Relaxed point defects in CaBiO3 (P21/c)

Each is one defect in a periodic cell, named by the atoms that it adds and removes. Nearby atoms may have rearranged, and its site needn't be the most stable one. Unless it was free, the lattice is the bulk crystal's, which may come from another functional.

One interstitial Bi atom (Bi17Ca16O48, charge +5), loosely relaxed in r2SCAN:
81
Lattice="-11.4876 0 -0.0227 -5.712 6.015 8.3057 5.712 6.015 -8.3057" pbc="T T T"
O -5.488 6.469 -6.254
Ca 3.067 5.728 -6.119
O 0.83 6.446 -6.019
Ca -2.422 4.953 -5.449
O -6.806 4.206 -4.797
O -1.705 6.972 -4.68
O -0.726 4.014 -4.447
O -7.568 7.022 -4.325
Bi -5.772 5.981 -4.165
Bi 0.134 6.008 -4.08
O -4.085 4.773 -3.713
O -4.623 7.688 -3.697
O 1.758 4.834 -3.381
O 1.085 7.673 -3.279
Ca -5.665 9.306 -2.312
O -7.855 2.858 -2.218
Ca 0.02 3.343 -2.247
O -0.832 5.616 -2.186
Ca -3.052 6.371 -2.23
Ca -5.585 3.353 -2.133
Ca -8.598 6.515 -2.146
Ca 0.032 9.333 -2.132
O -6.397 5.648 -1.998
O -2.184 8.594 -1.982
O -7.944 8.84 -1.961
O -2.108 2.39 -1.887
O -4.111 10.598 -0.855
O -4.614 7.784 -0.676
O -4.001 4.891 -0.606
O -10.063 1.955 -0.506
O -4.649 2.021 -0.411
O -9.531 5.177 -0.399
O -10.439 8.202 -0.359
O -9.579 11.131 -0.41
Bi -8.451 3.434 -0.315
Bi -0.11 6.175 -0.121
Bi -2.943 9.042 -0.051
Bi -2.907 3.059 0.013
Bi -5.691 6.098 -0.02
Bi -8.611 9.21 -0.011
Bi -5.702 11.961 -0.02
O -7.311 1.674 0.211
O -1.209 4.253 0.461
O -7.356 7.349 0.494
O -1.309 10.348 0.454
O -6.838 4.452 0.651
O -1.828 7.438 0.724
O -1.898 1.394 0.79
O -6.999 10.328 0.832
Bi -9.16 0.871 1.15
Ca -5.74 2.656 1.847
O -9.237 3.107 1.774
Ca -11.514 8.82 1.834
O -3.727 9.545 1.823
Ca -8.698 5.87 1.864
Ca -11.662 2.824 1.997
O -3.606 3.532 1.97
O -4.98 6.399 2.023
O -9.211 9.103 2.032
Ca -2.703 5.717 2.058
Ca -5.852 8.64 2.086
O -10.93 6.459 2.166
O -7.502 6.918 3.543
O -6.515 4.004 3.578
O -12.552 4.176 3.594
O -13.345 6.994 3.841
Bi -2.903 9.049 4.022
Bi -8.487 2.991 4.079
Bi -2.953 3.028 4.13
Bi -5.738 5.88 4.081
Bi -11.55 5.977 4.12
Bi -8.608 8.642 4.316
O -9.822 4.794 4.454
O -4.754 7.62 4.738
O -4.074 4.824 4.836
O -10.391 7.606 4.934
O -6.7 5.46 5.968
Ca -14.374 6.431 6.034
Ca -8.87 6.116 6.085
O -12.16 5.593 6.164
Bi -6.083 6.127 8.004

One interstitial O atom (Bi16Ca16O49, charge +2), loosely relaxed in r2SCAN:
81
Lattice="-11.4876 0 -0.0227 -5.712 6.015 8.3057 5.712 6.015 -8.3057" pbc="T T T"
O -5.086 6.418 -6.3
O 0.737 6.39 -6.159
Ca 2.946 5.632 -6.145
Ca -2.831 5.744 -6.12
O -6.684 4.211 -4.809
O -1.032 4.221 -4.754
O -1.616 7.224 -4.78
O -7.579 6.981 -4.528
Bi -5.738 5.996 -4.192
Bi 0.005 6.016 -4.167
Bi -8.601 9.006 -4.164
Bi -2.913 3.084 -4.142
Bi -2.918 8.998 -4.144
O 1.733 4.89 -3.793
O -3.814 5.201 -3.844
O -4.924 7.905 -3.753
O 1.041 7.757 -3.514
Ca -8.602 6.236 -2.259
O -6.361 5.522 -2.217
O -0.727 5.629 -2.192
Ca 0.079 3.329 -2.149
Ca 0.097 9.386 -2.125
O -7.887 2.523 -2.035
O -2.137 2.662 -1.956
Ca -2.93 6.333 -1.976
O -2.102 8.638 -2.021
Ca -5.731 9.271 -1.958
Ca -5.687 3.214 -1.918
O -7.987 8.57 -1.884
O -9.744 4.474 -0.934
O -3.975 10.694 -0.738
O -10.442 1.785 -0.57
O -3.952 4.734 -0.608
O -4.504 7.778 -0.599
O -9.784 10.919 -0.599
O -4.427 1.738 -0.53
O -10.55 8.168 -0.332
Bi -8.587 2.957 -0.057
Bi -11.341 6.008 -0.054
Bi -2.869 9.019 -0.064
Bi -0.026 0.046 0.002
Bi -2.832 3.004 0.009
Bi -5.781 5.865 0.008
Bi -8.723 9.135 0.018
Bi -5.756 11.99 -0.001
O -8.292 6.226 0.167
O -6.639 3.76 0.283
O -6.849 10.027 0.449
O -7.72 1.106 0.484
O -1.174 4.211 0.531
O -1.736 7.306 0.553
O -1.191 10.364 0.56
O -1.666 1.257 0.693
O -7.742 7.405 0.91
O -9.289 3.447 1.876
Ca -11.552 8.716 1.889
O -3.54 9.372 1.912
Ca -11.512 2.731 2.029
O -3.567 3.345 1.992
Ca -2.693 5.665 2.019
O -9.368 9.548 1.993
Ca -5.803 2.641 2.141
Ca -5.747 8.679 2.098
O -4.972 6.369 2.201
O -10.831 6.47 2.194
Ca -8.638 5.727 2.41
O -12.506 4.265 3.441
O -6.793 4.295 3.59
O -13.354 6.968 3.737
O -7.433 7.166 3.828
Bi -14.274 8.978 4.127
Bi -11.526 6.004 4.161
Bi -5.693 6.024 4.166
O -9.691 4.984 4.511
O -4.646 7.781 4.727
O -4.104 4.799 4.79
O -10.488 7.743 4.827
O -12.229 5.501 6.107
Ca -14.417 6.339 6.149
Ca -8.74 6.398 6.14
O -6.454 5.695 6.301

One interstitial O atom (Bi16Ca16O49, charge +4), loosely relaxed in r2SCAN:
81
Lattice="-11.4876 0 -0.0227 -5.712 6.015 8.3057 5.712 6.015 -8.3057" pbc="T T T"
Bi 0.034 5.979 -8.249
Ca 3.107 5.62 -6.351
O -5.425 5.436 -6.219
Ca -2.924 5.741 -6.241
O 0.768 6.336 -6.219
O -7.469 7.112 -4.776
O -1.647 7.227 -4.795
O -6.964 4.066 -4.711
O -1.086 4.189 -4.572
Bi -5.818 5.927 -4.188
Bi -0.013 6.041 -4.17
Bi -2.885 3.057 -4.088
Bi 2.814 8.954 -4.131
O -4.758 7.76 -3.855
O -3.926 4.93 -3.772
O 1.724 4.788 -3.662
O 1.106 7.679 -3.397
Ca 0.084 3.416 -2.264
O -8.001 2.656 -2.152
O -6.471 5.586 -2.228
O -0.745 5.707 -2.158
Ca -5.626 9.355 -2.209
Ca -8.73 6.239 -2.083
Ca -3.001 6.369 -2.131
O -2.173 2.69 -2.019
O -7.855 8.628 -1.975
O -2.188 8.652 -2.013
Ca -5.786 3.277 -1.864
Ca 0.054 9.386 -1.9
O -10.28 1.67 -1.248
O -9.858 4.613 -0.699
O -3.971 4.665 -0.683
O -4.578 7.856 -0.624
O -4.522 1.719 -0.469
O -9.648 10.823 -0.507
O -3.962 10.836 -0.47
O -10.326 7.982 -0.334
Bi -11.291 0.2 -0.043
Bi -8.838 2.887 0.03
Bi -2.836 3.035 0.032
Bi -5.742 5.98 0.012
Bi -0.043 6.019 0.036
Bi -8.515 9.027 -0.004
Bi -2.872 8.973 -0.016
O -6.967 4.002 0.253
O -1.185 10.235 0.273
O -7.362 1.172 0.469
O -1.633 1.278 0.502
O -7.48 7.292 0.634
O -6.797 10.247 0.58
O -1.22 4.219 0.719
O -1.837 7.26 0.65
O -9.977 1.436 1.22
Ca -11.433 8.974 1.844
Ca -5.903 2.699 1.929
O -3.644 3.35 1.978
O -9.326 3.754 2.022
O -5.031 6.342 2.138
O -9.089 9.316 2.099
O -3.504 9.357 2.054
Ca -2.76 5.66 2.202
Ca -8.562 5.883 2.174
O -10.839 6.563 2.224
Ca -5.799 8.678 2.164
Ca -11.534 2.816 2.273
O -6.808 4.353 3.464
O -12.499 4.332 3.808
O -7.469 7.242 3.775
O -13.38 7.063 3.879
Bi -8.581 3.093 4.055
Bi -5.699 6.022 4.16
Bi -11.424 6.128 4.192
Bi -2.865 8.983 4.159
O -4.745 8.009 4.323
O -9.72 4.947 4.718
O -4.004 4.887 4.661
O -10.332 7.889 4.838
Ca -14.291 6.277 6.14
O -6.353 5.698 6.184
O -12.021 5.717 6.307
Ca -8.618 6.361 6.28

One interstitial O atom (Bi16Ca16O49, charge -2), loosely relaxed in r2SCAN:
81
Lattice="-11.4876 0 -0.0227 -5.712 6.015 8.3057 5.712 6.015 -8.3057" pbc="T T T"
Ca -2.82 5.775 -6.394
Ca 3.027 5.651 -6.12
O 0.825 6.611 -6.074
O -5.002 6.509 -6.017
O -1.148 4.395 -5.145
O -1.728 7.203 -4.865
O -6.761 4.213 -4.759
O -7.622 6.933 -4.45
Bi -2.843 3.145 -4.208
Bi -0.065 6.015 -4.247
Bi 2.846 8.93 -4.188
Bi -5.76 5.959 -4.125
Bi -2.854 9.004 -4.047
O 1.497 4.666 -3.688
O -4.091 4.796 -3.458
O 1.086 7.601 -3.357
O -4.749 7.581 -3.28
O -0.935 5.538 -2.38
Ca -8.71 6.171 -2.372
Ca -5.854 3.21 -2.308
O -8.095 2.602 -2.187
O -6.534 5.484 -2.177
Ca 0.096 9.406 -2.102
Ca 0.174 3.417 -1.987
Ca -3.105 6.343 -2.021
O -8.029 8.514 -1.995
Ca -5.799 9.281 -2.013
O -2.033 2.716 -1.906
O -2.083 8.493 -1.899
O -3.913 10.726 -0.997
O -4.426 1.827 -0.837
O -9.669 10.813 -0.666
O -9.569 4.856 -0.631
O -4.621 7.911 -0.411
O -3.802 4.936 -0.332
O -10.578 8.144 -0.269
O -10.487 2.164 -0.231
Bi -8.552 3.012 -0.152
Bi -0.055 0.07 -0.072
Bi -0.08 6.121 -0.054
Bi -2.867 3.015 0.015
O -6.56 3.682 -0.026
Bi -5.852 5.843 0.007
Bi -8.697 9.036 -0.04
Bi -2.924 9.098 -0.032
O -7.721 1.07 0.209
O -6.887 10.122 0.173
O -1.27 10.285 0.587
O -1.213 4.232 0.681
O -7.683 7.369 0.72
O -1.809 1.338 0.771
O -1.824 7.418 0.791
Ca -5.907 8.731 1.752
O -3.832 9.731 1.766
Ca -11.341 2.767 1.911
O -8.933 3.43 1.911
Ca -2.877 5.681 1.943
O -3.681 3.373 1.957
O -10.873 6.316 2.02
Ca -11.555 8.731 2.012
O -9.354 9.554 1.97
Ca -5.972 2.886 2.146
O -6.245 5.221 2.112
Ca -8.561 5.803 2.204
O -4.488 7.137 2.652
O -12.157 3.934 3.806
O -13.319 6.747 3.751
O -7.414 7.159 3.814
Bi -3.21 8.646 3.914
Bi -11.438 5.924 4.072
Bi -5.694 5.991 4.093
O -6.615 3.872 4.179
O -9.502 5.152 4.323
O -10.516 7.82 4.429
O -4.029 4.818 4.687
O -4.674 7.596 5.217
Ca -8.638 6.477 6.009
O -12.022 5.669 6.111
O -6.489 5.663 6.197
Ca -14.295 6.267 6.155
Bi -11.314 6.037 8.243

One interstitial O atom (Bi16Ca16O49, charge -4), loosely relaxed in r2SCAN:
81
Lattice="-11.4876 0 -0.0227 -5.712 6.015 8.3057 5.712 6.015 -8.3057" pbc="T T T"
Ca -2.739 5.704 -6.161
O 0.628 6.457 -6.24
Ca 2.889 5.784 -6.113
O -4.846 6.607 -5.967
O -6.82 4.433 -5
O -1.055 4.361 -4.829
O -1.679 7.266 -4.837
O -7.347 7.326 -4.749
Bi -0.024 6.108 -4.164
Bi -5.727 6.04 -4.128
Bi -8.567 3.099 -4.048
O 1.89 5.321 -3.987
O 0.909 8.032 -3.732
O -4.031 4.883 -3.523
O -4.736 7.723 -3.28
O -6.549 5.444 -2.284
O -0.831 5.784 -2.225
O -7.651 2.488 -2.138
O -2.336 2.723 -2.078
Ca -0.106 3.124 -2.035
Ca -8.711 6.254 -2.025
O -2.174 8.567 -2.023
Ca -5.536 3.311 -1.93
Ca -3.077 6.374 -1.88
Ca 0.032 9.265 -1.911
Ca -5.584 9.354 -1.788
O -7.666 8.354 -1.73
O -10.032 4.501 -1.34
O -9.627 10.535 -0.889
O -10.402 1.618 -0.833
O -4.393 1.735 -0.615
O -10.196 7.74 -0.646
O -3.837 10.717 -0.645
O -3.769 4.837 -0.315
O -4.564 7.895 -0.301
Bi -8.581 3.232 -0.071
Bi -11.378 5.866 -0.12
Bi -5.845 0.055 -0.018
Bi -2.853 2.974 0.023
Bi -2.814 8.983 -0.023
Bi -11.361 11.949 0.039
Bi -6.055 5.843 0.111
Bi -8.587 8.966 0.098
O -8.203 5.511 0.153
O -7.799 0.853 0.348
O -6.257 3.68 0.341
O -0.978 3.866 0.254
O -0.946 9.836 0.253
O -6.777 10.108 0.422
O -1.838 7.114 0.489
O -1.78 1.157 0.554
O -7.607 7.732 1.458
O -9.617 9.69 1.842
Ca -11.634 2.671 2.021
Ca -2.917 5.725 2.045
Ca -11.695 8.651 2.03
Ca -5.615 8.753 2.046
O -3.391 9.467 1.966
O -3.425 3.293 2.121
O -9.537 3.564 2.091
O -5.18 6.325 2.2
O -10.764 6.511 2.207
Ca -5.68 2.746 2.315
Ca -8.628 5.772 2.366
O -12.616 4.424 3.226
O -6.838 4.328 3.534
O -13.222 7.287 3.451
Bi -8.658 9 4.039
Bi -8.724 3.015 4.118
Bi -11.576 6.058 4.111
O -7.658 6.932 4.137
Bi -5.761 6.047 4.229
Bi -14.232 3.133 4.279
O -4.902 8.003 4.442
O -3.897 5.154 4.535
O -9.868 4.947 4.71
O -10.545 7.853 4.705
O -12.363 5.438 5.961
O -6.38 5.559 6.239
Ca -8.671 6.349 6.233
Ca -14.406 6.394 6.411

One interstitial O atom (Bi16Ca16O49, charge -3, atomic moments summing to 0.9 μB), loosely relaxed in r2SCAN:
81
Lattice="-11.4876 0 -0.0227 -5.712 6.015 8.3057 5.712 6.015 -8.3057" pbc="T T T"
Ca -2.721 5.713 -6.19
O 0.634 6.458 -6.231
Ca 2.897 5.792 -6.113
O -4.829 6.608 -5.956
O -6.819 4.442 -5.004
O -1.057 4.36 -4.832
O -1.681 7.249 -4.815
O -7.335 7.329 -4.76
Bi -0.019 6.091 -4.159
Bi -2.997 8.987 -4.166
Bi -8.584 3.113 -4.066
Bi -5.724 6.042 -4.126
O 1.893 5.295 -3.978
O 0.919 8.004 -3.721
O -4.041 4.875 -3.512
O -4.729 7.715 -3.261
O -6.557 5.454 -2.284
O -0.802 5.744 -2.219
O -7.69 2.531 -2.084
O -2.354 2.723 -2.073
O -2.183 8.576 -2.054
Ca -0.121 3.099 -2.009
Ca -8.723 6.253 -2.029
Ca -5.523 3.324 -1.942
Ca -3.063 6.345 -1.87
Ca 0.036 9.284 -1.928
Ca -5.603 9.357 -1.795
O -7.682 8.365 -1.74
O -9.997 4.437 -1.327
O -9.63 10.567 -0.874
O -10.353 1.664 -0.722
O -3.859 10.716 -0.66
O -4.404 1.727 -0.63
O -10.212 7.751 -0.644
O -3.836 4.799 -0.339
O -4.578 7.9 -0.298
Bi -8.562 3.225 -0.09
Bi -11.383 5.877 -0.098
Bi -5.829 0.075 -0.015
Bi -2.868 2.967 0.028
Bi -2.827 8.984 -0.026
O -8.216 5.469 0.149
Bi -6.068 5.851 0.108
Bi -8.6 8.971 0.093
Bi -11.351 11.942 0.063
O -0.964 9.844 0.247
O -6.326 3.655 0.342
O -1.013 3.896 0.263
O -7.775 0.989 0.361
O -6.834 10.155 0.45
O -1.847 7.095 0.455
O -1.774 1.168 0.551
O -7.594 7.696 1.396
O -9.614 9.689 1.845
Ca -11.613 2.667 1.987
O -9.448 3.51 1.966
Ca -11.691 8.658 2.04
Ca -5.634 8.758 2.046
O -3.398 9.463 1.969
O -3.442 3.29 2.114
Ca -2.919 5.719 2.06
O -5.188 6.323 2.198
O -10.768 6.498 2.188
Ca -5.698 2.737 2.331
Ca -8.621 5.763 2.379
O -12.596 4.404 3.234
O -13.223 7.28 3.464
O -6.829 4.305 3.598
Bi -8.664 9.014 4.046
Bi -11.573 6.056 4.104
O -7.634 6.95 4.121
Bi -5.748 6.048 4.229
Bi -14.224 3.118 4.267
O -3.885 5.154 4.528
O -4.878 7.997 4.476
O -9.848 4.951 4.648
O -10.557 7.864 4.679
O -12.341 5.474 5.973
Ca -8.661 6.343 6.215
O -6.345 5.612 6.257
Ca -14.412 6.402 6.39

Ca in place of one Bi atom (Bi15Ca17O48, charge +1), loosely relaxed in r2SCAN:
80
Lattice="-11.4876 0 -0.0227 -5.712 6.015 8.3057 5.712 6.015 -8.3057" pbc="T T T"
O -5.014 6.397 -6.424
Ca -2.796 5.711 -6.25
Ca 2.98 5.719 -6.203
O 0.751 6.432 -6.243
O -7.53 7.302 -4.869
O -6.941 4.107 -4.774
O -1.183 4.248 -4.829
O -1.806 7.308 -4.768
Bi -2.887 3.057 -4.157
Ca -5.776 6.016 -4.168
Bi 2.847 8.974 -4.15
Bi -0.021 6.024 -4.146
Bi -2.908 9.031 -4.14
O -4.639 7.99 -3.671
O 1.765 4.737 -3.538
O -3.988 4.756 -3.519
O 1.136 7.801 -3.464
O -7.911 2.661 -2.182
Ca -5.645 3.411 -2.186
O -2.164 8.626 -2.179
O -2.139 2.661 -2.132
Ca 0.097 3.337 -2.084
Ca -8.745 6.323 -2.05
Ca -3.031 6.306 -2.101
O -0.794 5.602 -2.045
O -7.858 8.584 -1.961
Ca 0.077 9.339 -2.003
Ca -5.672 9.363 -2.034
O -6.527 5.631 -1.933
O -10.355 1.685 -0.738
O -4.705 1.869 -0.657
O -9.705 10.803 -0.713
O -4.034 10.805 -0.604
O -9.766 4.791 -0.547
O -10.31 7.842 -0.488
O -4.756 7.806 -0.528
O -4.01 4.941 -0.436
Bi -5.707 0.046 -0.029
Bi -8.618 3 -0.02
Bi -2.869 2.998 0.011
Bi -0.043 5.944 0.044
Bi -5.794 6.025 -0.004
Bi -8.612 9.021 -0.019
Bi -2.876 9.008 0.005
Bi -11.431 12.003 -0.048
O -1.796 0.962 0.332
O -0.908 10.148 0.393
O -7.477 1.204 0.521
O -6.893 10.155 0.459
O -1.725 7.199 0.614
O -1.016 4.104 0.664
O -6.876 4.308 0.671
O -7.507 7.231 0.652
O -9.362 9.453 1.927
O -5.049 6.38 2.043
Ca -11.554 8.678 2.007
Ca -5.852 2.676 2.069
O -9.296 3.374 2.141
O -3.622 3.356 2.12
Ca -2.809 5.622 2.1
Ca -5.852 8.69 2.058
Ca -11.541 2.623 2.239
Ca -8.506 5.655 2.161
O -10.728 6.409 2.166
O -3.613 9.417 2.167
O -6.86 4.181 3.641
O -12.541 4.297 3.594
O -7.404 7.171 3.65
O -13.305 7.144 3.652
Bi -11.462 6.026 4.145
Bi -5.724 6.018 4.14
Bi -14.324 9.037 4.105
O -9.608 4.929 4.623
O -4.005 4.922 4.58
O -4.601 7.874 4.627
O -10.423 7.786 4.678
O -12.201 5.626 6.117
Ca -14.422 6.386 6.099
O -6.39 5.646 6.213
Ca -8.634 6.399 6.282

Ca in place of one Bi atom (Bi15Ca17O48, charge +3), loosely relaxed in r2SCAN:
80
Lattice="-11.4876 0 -0.0227 -5.712 6.015 8.3057 5.712 6.015 -8.3057" pbc="T T T"
O -5.022 6.403 -6.436
Ca -2.802 5.742 -6.26
Ca 3.02 5.715 -6.214
O 0.736 6.392 -6.13
O -7.483 7.308 -4.901
O -1.132 4.345 -4.804
O -6.951 4.089 -4.673
O -1.73 7.274 -4.749
Ca -5.766 6.031 -4.163
Bi -0.014 6.017 -4.152
Bi -8.589 8.956 -4.197
Bi -2.926 3.084 -4.142
Bi -2.885 9.032 -4.122
O -4.566 7.953 -3.612
O -4.024 4.757 -3.481
O 1.694 4.764 -3.529
O 1.108 7.692 -3.513
O -7.963 2.683 -2.17
Ca -5.673 3.423 -2.201
O -0.768 5.649 -2.173
O -2.137 8.653 -2.157
Ca -3.051 6.327 -2.112
Ca 0.118 9.349 -2.111
O -2.174 2.704 -2
Ca 0.092 3.361 -2.041
Ca -8.735 6.307 -2.029
O -7.891 8.582 -1.958
Ca -5.675 9.32 -2.004
O -6.507 5.646 -1.896
O -10.357 1.709 -0.703
O -9.74 10.803 -0.712
O -4.024 10.794 -0.604
O -4.619 1.943 -0.549
O -9.789 4.769 -0.515
O -4.701 7.755 -0.513
O -10.346 7.894 -0.503
O -3.955 4.893 -0.426
Bi -5.72 0.01 -0.024
Bi -8.617 3.008 -0.006
Bi -2.882 3.012 -0.005
Bi -5.792 6.014 0.028
Bi -0.032 6.017 0.031
Bi -8.621 9.028 -0.013
Bi -2.87 9.028 0.004
O -1.82 1.115 0.377
O -7.454 1.25 0.519
O -1.135 4.074 0.527
O -6.881 10.142 0.454
O -1.726 7.255 0.611
O -1.055 10.311 0.553
O -6.884 4.317 0.691
O -7.512 7.239 0.669
O -9.352 9.48 1.924
O -3.586 3.332 1.988
Ca -11.566 8.737 2.023
Ca -5.849 2.663 2.056
Ca -2.802 5.641 2.083
O -5.059 6.371 2.054
Ca -5.854 8.701 2.091
Ca -11.555 2.619 2.154
O -9.268 3.336 2.163
Ca -8.531 5.666 2.191
O -10.761 6.436 2.167
O -3.603 9.409 2.168
O -12.531 4.319 3.498
O -6.827 4.145 3.689
O -13.337 7.128 3.695
O -7.402 7.156 3.726
Bi -11.474 6.021 4.142
Bi -2.867 9.029 4.136
Bi -5.73 6.021 4.152
O -9.604 4.927 4.587
O -4.052 4.882 4.562
O -4.627 7.89 4.633
O -10.426 7.74 4.753
O -12.189 5.603 6.112
Ca -14.421 6.369 6.086
Ca -8.656 6.402 6.241
O -6.401 5.662 6.251
Bi -17.158 6.02 8.253

Ca in place of one Bi atom (Bi15Ca17O48, charge -3), relaxed in r2SCAN:
80
Lattice="-11.4876 0 -0.0227 -5.712 6.015 8.3057 5.712 6.015 -8.3057" pbc="T T T"
Ca -5.784 6.005 -8.307
Ca 2.982 5.665 -6.239
Ca -2.861 5.66 -6.112
O -5.054 6.467 -6.117
O 0.855 6.505 -6.055
O -0.991 4.3 -4.904
O -6.726 4.245 -4.823
O -1.688 7.131 -4.725
O -7.582 7.008 -4.559
Bi -5.749 6.027 -4.174
Bi -0.005 6.028 -4.154
Bi -2.91 9.025 -4.158
Bi -2.87 3.017 -4.113
O -3.924 5.038 -3.775
O 1.672 4.914 -3.59
O -4.767 7.767 -3.439
O 0.939 7.784 -3.405
O -0.838 5.541 -2.242
O -6.495 5.558 -2.214
Ca -8.707 6.389 -2.202
Ca -2.959 6.379 -2.08
Ca -5.657 9.426 -2.053
O -7.853 2.547 -1.968
Ca -5.664 3.325 -1.999
Ca 0.106 3.365 -2.034
O -7.85 8.619 -1.99
O -2.136 8.639 -1.998
O -2.088 2.544 -1.941
Ca 0.075 9.396 -1.948
O -3.919 4.702 -0.749
O -9.626 4.754 -0.715
O -10.327 1.872 -0.57
O -10.315 7.903 -0.556
O -9.666 10.742 -0.635
O -4.63 7.987 -0.495
O -3.82 10.858 -0.542
O -4.659 1.924 -0.433
Bi -8.643 2.987 -0.023
Bi -2.877 2.979 0
Bi -11.449 6.018 -0.033
Bi -5.737 6.019 -0.026
Bi -8.605 9.025 -0.019
Bi -2.857 9.032 -0.004
Bi -5.778 11.998 0.028
O -1.139 4.102 0.443
O -6.901 4.107 0.49
O -1.952 7.157 0.458
O -1.102 10.046 0.478
O -6.845 10.052 0.509
O -7.58 7.229 0.615
O -7.627 1.233 0.674
O -1.832 1.284 0.698
Ca -11.595 2.642 1.919
O -9.414 3.465 1.908
O -3.667 3.468 1.929
Ca -5.85 2.631 2.02
O -10.641 6.447 2.01
Ca -11.55 8.653 2.032
O -9.334 9.403 1.968
O -3.597 9.427 1.977
Ca -8.5 5.67 2.052
Ca -2.767 5.686 2.133
Ca -5.805 8.664 2.071
O -4.997 6.409 2.152
O -12.582 4.098 3.408
O -13.221 7.302 3.361
O -6.73 4.244 3.498
O -7.506 7.058 3.656
Bi -2.865 3.01 4.117
Bi -11.482 6.022 4.142
Bi -14.322 9.016 4.118
Bi -5.725 6.013 4.152
O -3.895 5.039 4.591
O -4.789 7.866 4.663
O -9.69 4.777 4.837
O -10.344 7.913 4.854
O -6.416 5.609 6.109
Ca -8.629 6.319 6.162
O -12.318 5.591 6.305
Ca -14.483 6.333 6.313

Ca in place of one O atom (Bi16Ca17O47, charge +4), loosely relaxed in r2SCAN:
80
Lattice="-11.4876 0 -0.0227 -5.712 6.015 8.3057 5.712 6.015 -8.3057" pbc="T T T"
Bi -0.102 6.088 -8.199
Bi -5.726 5.965 -8.15
Ca 2.836 5.056 -6.638
O 0.761 6.453 -6.27
O -4.901 6.578 -6.055
Ca -2.751 5.705 -5.977
Ca 2.673 7.486 -5.318
O -6.826 4.436 -5.102
O -1.541 7.343 -4.812
O -1.022 4.412 -4.673
O -6.759 7.779 -4.3
Bi -5.761 5.955 -4.196
Bi -8.556 3.04 -4.082
O 2.096 5.412 -4.117
Bi 0.084 6.136 -4.132
Bi -2.891 8.978 -4.091
Bi -2.911 3.02 -3.996
O 1.059 8.013 -3.756
O -3.856 5.327 -3.746
O -6.509 5.481 -2.263
O -0.409 5.677 -2.144
O -2.005 8.515 -2.095
O -7.823 2.482 -1.961
Ca -8.683 6.426 -2.007
Ca 0.143 9.318 -1.953
O -2.099 2.455 -1.936
Ca 0.055 3.304 -1.906
Ca -2.688 6.119 -1.891
Ca -5.657 3.235 -1.796
O -7.709 8.584 -1.771
Ca -5.58 9.503 -1.665
O -4.421 7.652 -1.003
O -9.579 4.61 -0.845
O -3.946 4.57 -0.745
O -9.663 10.626 -0.677
O -4.436 1.701 -0.516
O -10.322 1.798 -0.496
O -10.256 7.826 -0.524
O -3.839 10.6 -0.447
Bi -5.74 5.982 -0.073
Bi -2.808 8.727 -0.129
Bi -8.576 2.978 0.014
Bi -2.826 2.956 0.031
Bi -11.316 5.919 0.1
Bi -8.564 8.977 0.125
O -0.986 3.916 0.212
O -6.741 3.935 0.419
O -1.904 6.889 0.354
O -1.127 9.886 0.38
O -7.751 1.053 0.516
O -7.64 7.098 0.539
O -6.733 9.981 0.56
O -1.877 1.159 0.955
O -9.267 3.495 1.935
O -3.547 8.896 1.899
Ca -11.493 2.771 1.971
O -3.515 3.454 1.969
Ca -11.5 8.69 2.017
O -9.291 9.46 2.053
Ca -8.373 5.696 2.187
Ca -2.93 5.86 2.218
O -5.286 6.238 2.219
O -10.511 6.533 2.243
Ca -5.774 2.94 2.322
Ca -5.831 8.671 2.313
O -12.518 4.592 3.082
O -13.015 7.388 3.457
O -7.006 4.326 3.736
O -7.515 7.258 3.68
Bi -11.43 6.092 4.082
Bi -5.794 6.152 4.293
O -3.887 5.325 4.597
O -4.825 8.038 4.597
Bi -13.857 3.742 4.676
O -9.933 4.824 4.885
O -10.438 7.77 4.918
O -12.643 5.252 5.744
O -6.383 5.675 6.243
Ca -8.722 6.261 6.314
Ca -14.528 6.421 6.493

Bi in place of one Ca atom (Bi17Ca15O48, charge +1), loosely relaxed in r2SCAN:
80
Lattice="-11.4876 0 -0.0227 -5.712 6.015 8.3057 5.712 6.015 -8.3057" pbc="T T T"
Ca -2.903 5.715 -6.43
O 0.617 6.359 -6.199
Ca 2.893 5.674 -6.131
O -5.036 6.536 -6.069
O -6.75 4.243 -4.934
O -0.733 3.959 -4.486
O -1.989 6.726 -4.51
O -7.565 6.983 -4.405
Bi -2.969 8.887 -4.262
Bi -5.728 5.949 -4.176
Bi -0.072 5.961 -4.213
O 1.873 5.077 -3.874
O 0.852 7.807 -3.709
O -4.176 4.751 -3.44
O -4.738 7.632 -3.345
Bi -8.663 6.349 -2.356
O -6.675 5.443 -2.244
O -0.643 5.608 -2.176
Ca 0.02 3.266 -2.147
Ca -2.887 6.3 -2.145
O -2.285 8.668 -2.094
Ca -0.035 9.328 -2.135
Ca -5.596 9.409 -2.082
Ca -5.582 3.294 -2.05
O -7.749 2.482 -1.929
O -2.208 2.537 -1.915
O -7.828 8.769 -1.905
O -9.609 4.671 -0.982
O -3.878 10.885 -0.608
O -10.341 1.92 -0.53
O -3.854 4.87 -0.506
O -10.427 8.128 -0.455
O -9.516 10.998 -0.38
O -4.732 2.093 -0.267
O -4.739 8.125 -0.31
Bi -8.594 3.037 -0.058
Bi -11.392 6.013 -0.103
Bi -2.888 9.067 -0.057
Bi -0.044 0.023 -0.009
Bi -5.783 0.058 -0.041
Bi -2.882 3.029 0.03
Bi -5.781 6.061 -0.011
Bi -8.609 9.076 0.032
O -1.149 4.195 0.428
O -1.828 7.245 0.374
O -1.131 10.104 0.381
O -6.981 4.265 0.603
O -7.59 7.351 0.742
O -6.954 10.26 0.71
O -7.533 1.415 0.79
O -1.848 1.367 0.84
O -9.45 3.538 1.818
Ca -11.582 2.745 1.88
Ca -2.747 5.738 1.882
Ca -11.582 8.653 1.87
Ca -5.777 2.724 1.978
O -3.602 3.519 2.022
Ca -5.726 8.712 1.964
O -3.49 9.386 1.993
O -9.394 9.451 2.012
Ca -8.454 5.657 2.144
O -10.66 6.435 2.184
O -5.036 6.373 2.163
O -12.56 4.294 3.36
O -13.124 7.181 3.402
O -6.78 4.185 3.603
O -7.539 6.989 3.818
Bi -2.865 3.119 4.108
Bi -11.479 5.999 4.079
Bi -14.246 8.97 4.107
Bi -8.6 8.997 4.115
Bi -5.723 5.967 4.156
O -9.84 4.724 4.645
O -4.078 4.806 4.828
O -4.6 7.646 4.793
O -10.37 7.643 4.877
O -12.294 5.577 5.981
Ca -8.656 6.257 6.013
O -6.429 5.612 6.158
Ca -14.489 6.344 6.201
